Relaxed structures from a DFT study of Sb on Ga's site in free-standing monolayer GaS

They can include metastable forms and reference structures, such as a clean host or a free molecule. Learned potentials proposed many of the starting structures, and made any amorphous part.

A slab (Ga71S72Sb, charge +1, net moment 1 μB), relaxed in HSE06:
144
Lattice="21.5908 0 0 -10.7954 18.6982 0 0 0 21" pbc="T T F"
S 3.626 2.093 8.02
S 0.004 2.192 7.965
S 1.815 5.234 8.045
S -8.895 17.605 7.962
S -5.356 17.653 8.047
S 17.982 2.045 8.144
S 7.221 2.083 8.059
S 10.812 2.078 8.088
S 14.401 2.074 8.11
S -1.81 5.204 8.084
S 5.415 5.212 8.059
S 9.01 5.202 8.08
S 12.601 5.194 8.098
S 16.192 5.185 8.107
S -3.603 8.311 8.094
S -0.001 8.321 8.079
S 3.608 8.332 8.074
S 7.206 8.324 8.088
S 10.799 8.316 8.098
S 14.393 8.31 8.102
S -5.4 11.422 8.095
S -1.799 11.427 8.09
S 1.805 11.436 8.095
S 5.406 11.444 8.102
S 8.997 11.434 8.111
S 12.587 11.43 8.107
S -7.193 14.528 8.085
S -3.59 14.537 8.079
S 0.011 14.544 8.095
S 10.763 14.55 8.146
S 3.614 14.552 8.121
S -1.776 17.657 8.076
S 1.818 17.657 8.103
S 7.22 14.571 8.183
S 5.433 17.665 8.181
S 9.006 17.665 8.158
Ga 0.127 0.072 8.767
Ga 3.654 0.016 9.067
Ga 7.23 0.008 9.128
Ga 5.432 3.136 9.11
Ga 9.014 3.125 9.142
Ga 19.769 3.137 9.13
Ga 1.843 3.157 9.067
Ga 0.005 6.248 9.131
Ga 7.214 6.243 9.142
Ga 3.621 6.257 9.127
Ga 1.804 9.356 9.148
Ga -5.382 15.578 9.132
Ga -1.791 15.582 9.149
Ga 12.602 15.553 9.13
Ga 10.809 0.002 9.155
Ga 14.388 0.006 9.191
Ga 12.598 3.12 9.167
Ga 16.176 3.121 9.189
Ga 10.802 6.237 9.16
Ga 14.391 6.234 9.17
Ga 17.98 6.243 9.163
Ga 9.001 9.35 9.168
Ga 12.594 9.345 9.17
Ga 16.19 9.347 9.166
Ga -1.801 9.352 9.154
Ga 5.406 9.36 9.155
Ga 10.792 12.447 9.19
Ga 14.396 12.449 9.165
Ga -3.596 12.462 9.155
Ga 0.001 12.466 9.159
Ga 3.601 12.468 9.174
Ga 7.2 12.457 9.191
Ga 1.803 15.582 9.174
Ga 5.391 15.578 9.226
Ga 18.003 0.005 9.277
Ga 9.007 15.589 9.278
Ga 3.666 0.039 11.524
Ga 1.868 3.157 11.523
Sb 10.704 18.644 11.521
Ga 7.213 0.01 11.591
Ga 10.783 0.002 11.618
Ga 14.345 0.002 11.649
Ga 5.431 3.135 11.574
Ga 9.006 3.125 11.605
Ga 12.59 3.122 11.631
Ga 19.733 3.143 11.593
Ga 0.005 6.237 11.59
Ga 3.615 6.243 11.59
Ga 7.209 6.237 11.605
Ga 10.798 6.234 11.623
Ga 14.389 6.234 11.633
Ga 17.978 6.239 11.626
Ga -1.804 9.347 11.616
Ga 1.796 9.343 11.611
Ga 5.394 9.338 11.617
Ga 8.999 9.342 11.631
Ga 12.594 9.344 11.634
Ga 16.189 9.347 11.629
Ga 7.175 12.421 11.649
Ga 14.392 12.45 11.627
Ga -3.602 12.463 11.617
Ga -0.01 12.46 11.621
Ga 3.584 12.451 11.637
Ga 12.588 15.52 11.594
Ga -5.391 15.583 11.592
Ga -1.806 15.582 11.611
Ga 1.779 15.576 11.637
Ga 16.171 3.117 11.652
Ga 10.786 12.446 11.653
Ga 5.355 15.558 11.683
Ga 8.927 15.566 11.761
Ga 7.147 18.645 11.76
S 0.039 2.11 12.634
S 3.61 2.084 12.621
S 1.808 5.183 12.645
S -8.95 17.677 12.638
S -5.404 17.672 12.645
S 7.197 2.082 12.66
S 10.787 2.079 12.685
S 14.379 2.08 12.716
S 17.996 2.085 12.718
S -1.788 5.186 12.672
S 5.402 5.192 12.659
S 8.996 5.194 12.68
S 12.592 5.196 12.697
S 16.193 5.197 12.705
S -3.597 8.308 12.693
S -0.002 8.295 12.674
S 3.592 8.296 12.677
S 7.194 8.303 12.685
S 10.796 8.306 12.697
S 14.395 8.31 12.699
S -5.399 11.429 12.693
S -1.808 11.421 12.686
S 1.782 11.41 12.689
S 5.374 11.396 12.707
S 8.991 11.413 12.717
S 12.597 11.424 12.706
S -3.612 14.548 12.675
S -0.023 14.536 12.69
S 3.557 14.519 12.725
S 7.141 14.476 12.746
S 10.805 14.543 12.719
S -7.198 14.557 12.672
S 5.311 17.644 12.747
S -1.815 17.661 12.677
S 1.761 17.654 12.707
S 8.738 17.511 13.038

A slab (Ga71S72Sb), relaxed in HSE06:
144
Lattice="21.5908 0 0 -10.7954 18.6982 0 0 0 21" pbc="T T F"
S 17.96 2.097 7.84
S -0.008 2.205 7.759
S 8.881 17.601 7.752
S 10.764 2.079 7.938
S 14.358 2.085 7.886
S 1.812 5.198 7.939
S 12.57 5.207 7.921
S 16.168 5.221 7.885
S -1.82 5.254 7.865
S -3.613 8.345 7.91
S 0.003 8.327 7.921
S 3.605 8.306 7.949
S 14.377 8.335 7.936
S -1.81 11.444 7.949
S 1.799 11.427 7.938
S 5.405 11.422 7.949
S -0.02 14.545 7.949
S 3.586 14.533 7.92
S 7.2 14.53 7.936
S 5.338 17.649 7.867
S 1.763 17.655 7.913
S 7.171 2.069 7.984
S 5.391 5.168 7.979
S 8.98 5.193 7.957
S 7.197 8.308 7.965
S 10.787 8.322 7.955
S 9.014 11.443 7.976
S 12.589 11.45 7.979
S -5.411 11.461 7.96
S -3.631 14.562 8.003
S -1.836 17.655 7.964
S 3.596 1.998 8.087
S -7.246 14.603 8.137
S 10.862 14.581 8.08
S -9.058 17.694 8.106
S -5.475 17.671 8.137
Ga 21.363 0.128 8.722
Ga 17.945 0.001 8.874
Ga 16.161 3.135 8.928
Ga -1.826 3.161 8.873
Ga 14.357 0.007 8.955
Ga 1.785 3.119 8.992
Ga 8.976 3.115 9.028
Ga 12.571 3.125 8.979
Ga -0.008 6.245 8.967
Ga 3.603 6.234 9.025
Ga 7.189 6.228 9.032
Ga 10.781 6.24 9.01
Ga 14.374 6.248 8.978
Ga 17.967 6.263 8.953
Ga 5.399 9.349 9.022
Ga -5.409 9.372 8.999
Ga -1.805 9.358 8.99
Ga 1.802 9.351 9.002
Ga 8.995 9.356 9.03
Ga 12.585 9.365 9.025
Ga -3.607 12.475 9.04
Ga -0.002 12.467 9.009
Ga 3.599 12.463 9.001
Ga 7.199 12.46 9.022
Ga -1.812 15.584 9.041
Ga 1.79 15.583 8.991
Ga 5.384 15.582 8.967
Ga 8.988 15.592 8.987
Ga -0.025 18.696 9.002
Ga 7.189 0.005 9.078
Ga 5.394 3.104 9.084
Ga 10.805 12.471 9.078
Ga 14.385 12.467 9.074
Ga -5.396 15.581 9.16
Ga -9.013 15.661 9.29
Ga -7.275 18.669 9.294
Ga 17.953 0.025 11.331
Ga 19.741 3.153 11.33
Sb -10.654 18.643 11.342
Ga 14.388 0.009 11.416
Ga 12.585 3.124 11.44
Ga 16.166 3.132 11.389
Ga -0.008 6.232 11.428
Ga 14.382 6.236 11.439
Ga 17.978 6.24 11.414
Ga 5.399 15.591 11.427
Ga 1.829 3.122 11.46
Ga 5.397 3.094 11.543
Ga 8.991 3.118 11.49
Ga 3.606 6.231 11.486
Ga 7.191 6.229 11.495
Ga 10.788 6.236 11.472
Ga -5.385 9.332 11.46
Ga -1.792 9.337 11.452
Ga 1.806 9.344 11.463
Ga 5.4 9.349 11.484
Ga 8.996 9.353 11.493
Ga 12.591 9.35 11.487
Ga -7.157 12.404 11.523
Ga -3.576 12.444 11.504
Ga 0.018 12.456 11.47
Ga 3.608 12.464 11.463
Ga 7.205 12.463 11.484
Ga 10.815 12.471 11.538
Ga -1.769 15.572 11.505
Ga 1.816 15.582 11.452
Ga 9.015 15.555 11.453
Ga -3.529 18.692 11.528
Ga 0.023 18.695 11.462
Ga -5.34 15.548 11.616
Ga -8.878 15.66 11.804
Ga -7.213 18.548 11.809
S 17.983 2.084 12.417
S -0.075 2.127 12.462
S 10.81 2.078 12.526
S 14.398 2.084 12.483
S -1.818 5.187 12.467
S 1.778 5.191 12.519
S 12.597 5.192 12.517
S 16.19 5.188 12.481
S -3.587 8.285 12.513
S 0.004 8.292 12.514
S 3.596 8.31 12.544
S 10.793 8.304 12.549
S 14.4 8.296 12.524
S -1.766 11.397 12.539
S 1.816 11.419 12.532
S 5.4 11.432 12.543
S 0.044 14.53 12.54
S 3.62 14.55 12.514
S 7.196 14.568 12.516
S 1.832 17.662 12.514
S 5.407 17.681 12.465
S 8.947 17.704 12.456
S 3.571 2.09 12.607
S 7.219 2.081 12.593
S 5.392 5.198 12.571
S 9 5.198 12.551
S 7.194 8.311 12.553
S -5.352 11.365 12.571
S 8.991 11.427 12.569
S 12.603 11.403 12.589
S -7.095 14.404 12.649
S -3.517 14.495 12.612
S 10.771 14.551 12.603
S -1.722 17.65 12.573
S -5.23 17.637 12.654
S -8.501 17.362 13.248

A slab (Ga71S72Sb, charge -1, net moment 1 μB), relaxed in HSE06:
144
Lattice="21.5908 0 0 -10.7954 18.6982 0 0 0 21" pbc="T T F"
S -0.019 2.246 7.703
S 8.878 17.617 7.792
S 14.358 2.083 7.935
S 17.957 2.08 7.921
S 16.166 5.218 7.933
S -1.824 5.252 7.918
S 7.169 2.068 8.019
S 10.765 2.078 7.98
S 1.809 5.198 7.975
S 5.387 5.172 8.014
S 8.978 5.195 7.998
S 12.569 5.208 7.968
S -3.615 8.341 7.958
S 0.001 8.327 7.963
S 3.605 8.309 7.994
S 7.196 8.315 8.01
S 10.784 8.328 8.003
S 14.374 8.338 7.985
S -1.808 11.44 7.993
S 1.802 11.429 7.986
S 5.408 11.432 8.001
S -5.411 11.456 8.005
S 9.012 11.453 8.029
S 12.583 11.459 8.032
S -0.013 14.543 7.995
S 3.594 14.537 7.978
S -3.625 14.555 8.043
S 7.215 14.553 8.024
S -1.826 17.652 8.001
S 1.771 17.653 7.96
S 5.354 17.653 7.952
S 3.582 2 8.127
S -9.025 17.668 8.089
S -5.451 17.661 8.137
S -7.24 14.594 8.173
S 10.842 14.599 8.158
Ga 21.402 0.167 8.708
Ga -1.803 3.142 8.92
Ga 14.365 0.005 9.014
Ga 1.739 3.09 9.031
Ga 12.573 3.122 9.024
Ga 16.164 3.129 8.986
Ga -0.004 6.239 9.011
Ga 14.376 6.247 9.025
Ga 17.969 6.256 9.004
Ga 1.799 9.349 9.046
Ga -5.407 9.37 9.046
Ga -1.804 9.354 9.035
Ga 1.795 15.582 9.042
Ga 5.39 15.587 9.047
Ga -0.019 18.693 9.043
Ga 7.18 18.685 8.995
Ga 5.381 3.1 9.115
Ga 8.971 3.112 9.064
Ga 3.591 6.227 9.064
Ga 7.181 6.229 9.071
Ga 10.778 6.243 9.053
Ga 5.395 9.356 9.067
Ga 8.992 9.369 9.078
Ga 12.583 9.375 9.072
Ga -3.606 12.473 9.083
Ga -0.001 12.465 9.055
Ga 3.601 12.468 9.055
Ga 7.202 12.479 9.085
Ga 10.799 12.491 9.138
Ga 14.387 12.473 9.121
Ga -1.81 15.582 9.081
Ga 8.996 15.655 9.108
Ga -3.612 18.693 9.107
Ga -5.397 15.589 9.19
Ga -9.012 15.677 9.333
Ga -7.278 18.655 9.313
Sb -10.42 18.658 11.219
Ga 16.171 3.12 11.442
Ga 19.774 3.102 11.386
Ga 14.389 0.003 11.472
Ga 1.757 3.065 11.496
Ga 8.982 3.114 11.525
Ga 12.586 3.12 11.485
Ga -0.004 6.217 11.472
Ga 3.587 6.214 11.525
Ga 7.182 6.228 11.532
Ga 10.784 6.238 11.513
Ga 14.385 6.235 11.485
Ga 17.984 6.224 11.463
Ga -5.383 9.329 11.507
Ga -1.792 9.33 11.496
Ga 1.801 9.337 11.508
Ga 5.392 9.35 11.528
Ga 8.992 9.365 11.54
Ga 12.588 9.361 11.534
Ga -3.579 12.444 11.546
Ga 0.014 12.453 11.515
Ga 3.605 12.464 11.517
Ga 7.202 12.48 11.543
Ga -1.774 15.571 11.544
Ga 1.814 15.58 11.504
Ga 5.399 15.592 11.508
Ga 0.02 18.692 11.502
Ga 7.231 18.668 11.467
Ga 5.382 3.09 11.571
Ga -7.157 12.415 11.57
Ga 10.807 12.498 11.595
Ga -5.349 15.562 11.65
Ga 9.004 15.687 11.584
Ga -3.543 18.681 11.559
Ga -8.896 15.681 11.848
Ga -7.236 18.555 11.816
S -0.088 2.065 12.526
S 14.389 2.085 12.534
S 17.976 2.09 12.465
S -1.813 5.169 12.5
S 16.185 5.188 12.53
S 5.379 17.681 12.531
S 3.561 2.089 12.617
S 7.211 2.077 12.619
S 10.802 2.078 12.564
S 1.773 5.178 12.556
S 5.388 5.195 12.606
S 8.994 5.197 12.587
S 12.592 5.194 12.558
S -3.586 8.278 12.558
S 0 8.287 12.558
S 3.591 8.301 12.583
S 7.191 8.31 12.593
S 10.79 8.306 12.592
S 14.397 8.299 12.568
S -5.352 11.363 12.615
S -1.77 11.393 12.582
S 1.809 11.412 12.578
S 5.393 11.425 12.593
S 8.988 11.43 12.622
S 12.602 11.41 12.635
S -3.522 14.496 12.645
S 0.035 14.527 12.583
S 3.603 14.542 12.575
S 7.186 14.557 12.581
S -1.728 17.65 12.607
S 1.818 17.661 12.563
S -7.092 14.411 12.688
S 10.771 14.567 12.654
S -5.227 17.637 12.698
S 8.91 17.702 12.662
S -8.479 17.367 13.297

A slab (Ga71S72Sb, charge -2), relaxed in HSE06:
144
Lattice="21.5908 0 0 -10.7954 18.6982 0 0 0 21" pbc="T T F"
S -0.026 2.296 7.656
S 8.909 17.644 7.892
S 7.177 2.068 8.035
S 10.775 2.079 8.013
S 14.368 2.082 7.986
S 17.961 2.052 8.023
S 1.813 5.219 7.981
S 5.391 5.182 8.032
S 8.984 5.201 8.027
S 12.573 5.21 8.011
S 16.17 5.21 7.986
S -1.827 5.254 7.962
S -3.615 8.339 8
S 0.002 8.334 7.996
S 3.611 8.322 8.024
S 7.202 8.327 8.047
S 10.787 8.335 8.047
S 14.374 8.34 8.033
S -1.803 11.439 8.03
S 1.811 11.437 8.028
S 5.417 11.45 8.048
S -5.409 11.452 8.045
S 0.001 14.542 8.035
S 3.614 14.548 8.041
S -1.805 17.649 8.024
S 1.79 17.651 8.002
S 3.582 2.006 8.129
S 9.016 11.468 8.086
S 12.576 11.47 8.089
S -3.613 14.546 8.073
S 7.245 14.587 8.148
S -8.981 17.635 8.074
S -5.408 17.641 8.101
S 5.394 17.664 8.075
S -7.235 14.586 8.215
S 10.82 14.622 8.26
Ga -0.099 0.229 8.713
Ga -1.781 3.134 8.962
Ga 1.721 3.082 9.034
Ga 0.006 6.237 9.042
Ga 14.374 0.007 9.079
Ga 5.376 3.099 9.123
Ga 8.971 3.11 9.088
Ga 12.581 3.119 9.066
Ga 16.171 3.122 9.054
Ga 3.587 6.23 9.087
Ga 7.181 6.234 9.096
Ga 10.78 6.246 9.091
Ga 14.381 6.246 9.071
Ga 17.973 6.253 9.052
Ga -5.403 9.371 9.091
Ga -1.801 9.353 9.073
Ga 1.803 9.352 9.08
Ga 5.398 9.368 9.104
Ga 8.994 9.382 9.124
Ga 12.583 9.384 9.121
Ga -3.603 12.472 9.12
Ga 0.004 12.466 9.094
Ga 3.609 12.476 9.108
Ga -1.803 15.581 9.11
Ga 1.807 15.584 9.093
Ga -3.611 18.681 9.118
Ga -0.007 18.689 9.075
Ga -7.199 12.477 9.169
Ga 7.209 12.493 9.156
Ga 10.795 12.508 9.213
Ga -5.39 15.601 9.212
Ga 5.402 15.593 9.154
Ga 7.239 18.672 9.161
Ga 9.019 15.727 9.273
Ga -7.248 18.644 9.305
Ga -9.004 15.693 9.387
Sb 0.515 0.014 11.163
Ga 19.791 3.073 11.432
Ga 1.724 2.997 11.486
Ga 8.976 3.11 11.548
Ga 12.586 3.118 11.527
Ga 16.174 3.108 11.509
Ga 0.013 6.202 11.504
Ga 3.571 6.201 11.549
Ga 14.389 6.234 11.532
Ga 17.992 6.214 11.51
Ga -1.79 9.326 11.534
Ga 1.798 9.331 11.542
Ga 0.009 18.687 11.533
Ga 3.568 18.696 11.53
Ga 5.375 3.088 11.578
Ga 7.178 6.229 11.557
Ga 10.783 6.239 11.55
Ga -5.379 9.33 11.551
Ga 5.384 9.346 11.563
Ga 8.992 9.373 11.586
Ga 12.588 9.37 11.582
Ga -7.155 12.423 11.617
Ga -3.581 12.447 11.582
Ga 0.01 12.451 11.554
Ga 3.6 12.462 11.571
Ga 7.188 12.475 11.609
Ga -1.781 15.572 11.574
Ga 1.809 15.578 11.557
Ga 5.397 15.586 11.613
Ga -3.569 18.667 11.574
Ga 10.799 12.519 11.667
Ga -5.357 15.591 11.677
Ga 7.279 18.611 11.658
Ga 9.002 15.79 11.763
Ga -7.316 18.587 11.785
Ga -8.913 15.706 11.9
S 17.979 2.104 12.533
S -1.802 5.162 12.53
S -0.089 2.026 12.557
S 3.558 2.099 12.617
S 7.204 2.074 12.627
S 10.793 2.078 12.593
S 14.375 2.088 12.592
S 1.777 5.166 12.578
S 5.387 5.193 12.621
S 8.99 5.194 12.613
S 12.588 5.196 12.597
S 16.185 5.191 12.581
S -3.583 8.275 12.599
S 0 8.281 12.589
S 3.587 8.29 12.611
S 7.188 8.307 12.625
S 10.79 8.304 12.633
S 14.398 8.3 12.611
S -1.774 11.391 12.618
S 1.799 11.403 12.618
S 5.377 11.403 12.647
S 0.022 14.523 12.621
S 3.576 14.528 12.644
S -1.741 17.652 12.629
S 1.786 17.658 12.615
S 5.313 17.683 12.61
S -5.347 11.362 12.658
S 8.986 11.423 12.683
S 12.606 11.412 12.686
S -7.085 14.419 12.718
S -3.529 14.5 12.67
S 7.164 14.514 12.661
S 10.783 14.573 12.735
S -5.238 17.647 12.721
S 8.686 17.588 13.059
S -8.443 17.368 13.344

A slab (Ga71S72Sb, charge +2), relaxed in rev-vdW-DF2:
144
Lattice="21.6599 0 0 -10.83 18.7581 0 0 0 21" pbc="T T F"
S -0.001 2.197 8.14
S -8.928 17.659 8.139
S 8.927 17.659 8.141
S 3.635 2.099 8.169
S 7.233 2.087 8.2
S 10.83 2.085 8.204
S 14.427 2.087 8.2
S 18.024 2.099 8.172
S -1.813 5.225 8.198
S 1.813 5.224 8.199
S 5.424 5.219 8.2
S 9.028 5.212 8.203
S 12.632 5.212 8.203
S 16.236 5.22 8.2
S -3.612 8.341 8.203
S 0 8.339 8.202
S 3.613 8.341 8.203
S 7.221 8.336 8.203
S 10.83 8.333 8.202
S 14.439 8.336 8.203
S -5.412 11.459 8.203
S -1.804 11.463 8.205
S 1.805 11.463 8.205
S 5.413 11.459 8.203
S 9.022 11.451 8.2
S 12.638 11.451 8.2
S -7.212 14.576 8.198
S -3.608 14.588 8.202
S 0 14.589 8.205
S 3.608 14.589 8.202
S 7.212 14.576 8.2
S 10.83 14.56 8.17
S -5.399 17.716 8.199
S -1.8 17.716 8.203
S 1.8 17.716 8.203
S 5.398 17.716 8.198
Ga 0 0 8.581
Ga 3.679 0.045 9.271
Ga 7.248 0.01 9.297
Ga 10.83 0.006 9.301
Ga 14.412 0.009 9.297
Ga 17.977 0.045 9.273
Ga 9.038 3.136 9.3
Ga 12.621 3.136 9.3
Ga 1.88 3.164 9.272
Ga 5.457 3.15 9.29
Ga 16.202 3.151 9.291
Ga 19.779 3.167 9.273
Ga -0.001 6.271 9.292
Ga 3.633 6.273 9.296
Ga 7.235 6.259 9.299
Ga 10.83 6.253 9.3
Ga 14.425 6.259 9.3
Ga 18.028 6.272 9.297
Ga -1.807 9.384 9.299
Ga 1.808 9.384 9.299
Ga 5.42 9.376 9.301
Ga 9.027 9.362 9.299
Ga 12.633 9.362 9.3
Ga 16.24 9.376 9.3
Ga -3.606 12.501 9.299
Ga 0 12.505 9.3
Ga 3.607 12.501 9.299
Ga 7.214 12.476 9.297
Ga 10.83 12.457 9.291
Ga 14.446 12.476 9.296
Ga 9.029 15.546 9.272
Ga 12.631 15.547 9.272
Ga -5.4 15.622 9.292
Ga -1.799 15.631 9.299
Ga 1.8 15.631 9.299
Ga 5.399 15.623 9.293
Sb 0.003 -0.001 11.601
Ga 3.697 0.044 11.731
Ga 17.964 0.042 11.733
Ga 1.886 3.178 11.732
Ga 19.776 3.179 11.733
Ga 0 6.27 11.75
Ga 9.021 15.534 11.733
Ga 12.641 15.534 11.733
Ga -5.399 15.622 11.749
Ga 7.248 0.011 11.759
Ga 10.83 0.006 11.763
Ga 14.413 0.011 11.76
Ga 5.456 3.15 11.756
Ga 9.038 3.136 11.762
Ga 12.622 3.136 11.763
Ga 16.205 3.15 11.757
Ga 3.634 6.271 11.759
Ga 7.235 6.259 11.762
Ga 10.83 6.253 11.763
Ga 14.425 6.259 11.763
Ga 18.027 6.27 11.76
Ga -1.807 9.383 11.761
Ga 1.808 9.383 11.76
Ga 5.42 9.376 11.763
Ga 9.028 9.363 11.762
Ga 12.633 9.363 11.762
Ga 16.24 9.375 11.763
Ga -3.607 12.501 11.76
Ga 0 12.505 11.761
Ga 3.608 12.501 11.76
Ga 7.216 12.475 11.759
Ga 10.83 12.46 11.757
Ga 14.444 12.475 11.758
Ga -1.8 15.631 11.76
Ga 1.801 15.631 11.761
Ga 5.399 15.623 11.75
S 0 2.113 12.841
S -1.804 5.209 12.849
S 1.805 5.209 12.845
S -7.22 14.59 12.847
S 7.221 14.591 12.846
S -8.998 17.7 12.843
S -5.416 17.716 12.846
S 5.417 17.716 12.848
S 9 17.701 12.84
S 3.622 2.091 12.852
S 7.226 2.087 12.857
S 10.83 2.085 12.86
S 14.434 2.088 12.857
S 18.038 2.091 12.851
S 5.422 5.214 12.857
S 9.028 5.212 12.86
S 12.633 5.212 12.861
S 16.239 5.214 12.857
S -3.61 8.337 12.858
S 0.001 8.332 12.853
S 3.611 8.337 12.858
S 7.222 8.336 12.86
S 10.83 8.334 12.86
S 14.439 8.336 12.86
S -5.414 11.462 12.858
S -1.805 11.463 12.856
S 1.806 11.463 12.855
S 5.415 11.462 12.858
S 9.025 11.456 12.857
S 12.636 11.456 12.856
S -3.614 14.592 12.853
S 0 14.59 12.855
S 3.614 14.591 12.854
S 10.83 14.575 12.854
S -1.804 17.716 12.859
S 1.805 17.716 12.859

A slab (Ga71S72Sb, charge +1, net moment 1 μB), relaxed in rev-vdW-DF2:
144
Lattice="21.6599 0 0 -10.83 18.7581 0 0 0 21" pbc="T T F"
S -0.002 2.201 7.943
S 8.92 17.658 7.937
S 14.417 2.09 8.042
S 18.024 2.099 8.008
S 16.229 5.228 8.041
S -1.82 5.25 8.031
S 5.373 17.71 8.03
S 3.618 2.055 8.129
S 7.212 2.083 8.091
S 10.814 2.086 8.07
S 1.815 5.221 8.07
S 5.415 5.203 8.089
S 9.018 5.211 8.079
S 12.621 5.218 8.061
S 0.001 8.348 8.061
S 3.614 8.338 8.076
S 7.22 8.336 8.083
S 10.825 8.341 8.078
S 14.431 8.349 8.068
S -3.619 8.358 8.056
S -5.422 11.479 8.08
S -1.811 11.472 8.075
S 1.804 11.464 8.071
S 5.416 11.459 8.075
S 9.031 11.465 8.087
S 12.633 11.47 8.089
S -3.625 14.598 8.098
S -0.01 14.591 8.075
S 3.601 14.583 8.06
S 7.215 14.574 8.067
S 10.859 14.595 8.125
S -9.029 17.718 8.133
S -1.823 17.715 8.082
S 1.782 17.714 8.057
S -7.241 14.614 8.156
S -5.448 17.722 8.158
Ga 21.533 0.069 8.799
Ga 14.408 0.008 9.137
Ga 17.999 0.012 9.074
Ga 1.819 3.146 9.142
Ga 16.212 3.145 9.121
Ga 19.818 3.165 9.076
Ga -0.005 6.269 9.142
Ga 18.027 6.277 9.136
Ga 5.399 15.628 9.14
Ga 9.015 15.608 9.137
Ga 7.226 0.008 9.195
Ga 10.817 0.002 9.162
Ga 5.431 3.133 9.198
Ga 9.022 3.131 9.175
Ga 12.618 3.135 9.151
Ga 3.622 6.264 9.173
Ga 7.223 6.254 9.178
Ga 10.823 6.256 9.167
Ga 14.423 6.262 9.15
Ga -1.81 9.386 9.156
Ga 1.807 9.383 9.163
Ga 5.417 9.378 9.173
Ga 9.025 9.375 9.177
Ga 12.629 9.378 9.173
Ga 16.236 9.389 9.161
Ga -3.613 12.507 9.179
Ga -0.001 12.506 9.166
Ga 3.608 12.502 9.163
Ga 7.217 12.489 9.171
Ga 10.832 12.487 9.195
Ga 14.437 12.495 9.193
Ga -5.408 15.627 9.226
Ga -1.808 15.633 9.179
Ga 1.797 15.632 9.156
Ga 3.598 0.004 9.276
Ga 12.625 15.637 9.273
Ga 17.986 0.036 11.532
Ga 19.789 3.169 11.534
Ga 10.843 0.002 11.623
Ga 14.423 0.01 11.598
Ga 9.03 3.132 11.637
Ga 12.625 3.135 11.612
Ga 16.212 3.145 11.582
Ga 1.855 3.159 11.606
Ga -0.005 6.261 11.6
Ga 3.626 6.262 11.634
Ga 7.225 6.254 11.639
Ga 10.827 6.254 11.628
Ga 14.427 6.257 11.611
Ga 18.031 6.265 11.597
Ga -1.803 9.374 11.617
Ga 1.809 9.379 11.624
Ga 5.419 9.378 11.635
Ga 9.026 9.373 11.638
Ga 12.632 9.371 11.635
Ga 16.249 9.367 11.622
Ga -3.596 12.491 11.64
Ga 0.009 12.501 11.626
Ga 3.614 12.503 11.623
Ga 7.221 12.488 11.632
Ga 14.462 12.457 11.649
Ga -1.785 15.627 11.641
Ga 1.812 15.632 11.617
Ga 5.407 15.632 11.598
Ga 9.026 15.573 11.6
Sb -10.711 18.7 11.597
Ga 7.272 0.004 11.652
Ga 5.436 3.129 11.659
Ga 10.838 12.483 11.655
Ga -5.373 15.607 11.682
Ga -8.957 15.599 11.752
Ga -7.16 18.712 11.756
S 7.234 2.087 12.748
S 10.838 2.085 12.717
S 14.439 2.089 12.694
S 18.039 2.09 12.654
S -0.042 2.153 12.703
S -1.815 5.205 12.679
S 1.796 5.211 12.708
S 5.416 5.214 12.739
S 9.028 5.213 12.73
S 12.635 5.21 12.713
S 16.24 5.209 12.693
S -3.605 8.325 12.71
S 0.001 8.326 12.709
S 3.609 8.338 12.726
S 7.219 8.337 12.731
S 10.829 8.333 12.729
S 14.443 8.33 12.716
S -5.392 11.433 12.737
S -1.789 11.448 12.721
S 12.64 11.449 12.746
S 1.813 11.46 12.718
S 5.416 11.465 12.726
S 9.023 11.46 12.737
S 0.022 14.584 12.721
S 3.622 14.595 12.708
S 7.219 14.6 12.705
S 10.82 14.588 12.747
S -1.767 17.711 12.738
S 1.82 17.718 12.71
S 5.42 17.728 12.677
S 8.958 17.72 12.696
S 3.604 2.092 12.75
S -7.164 14.52 12.772
S -3.571 14.567 12.753
S -5.328 17.701 12.774
S -8.751 17.553 13.063
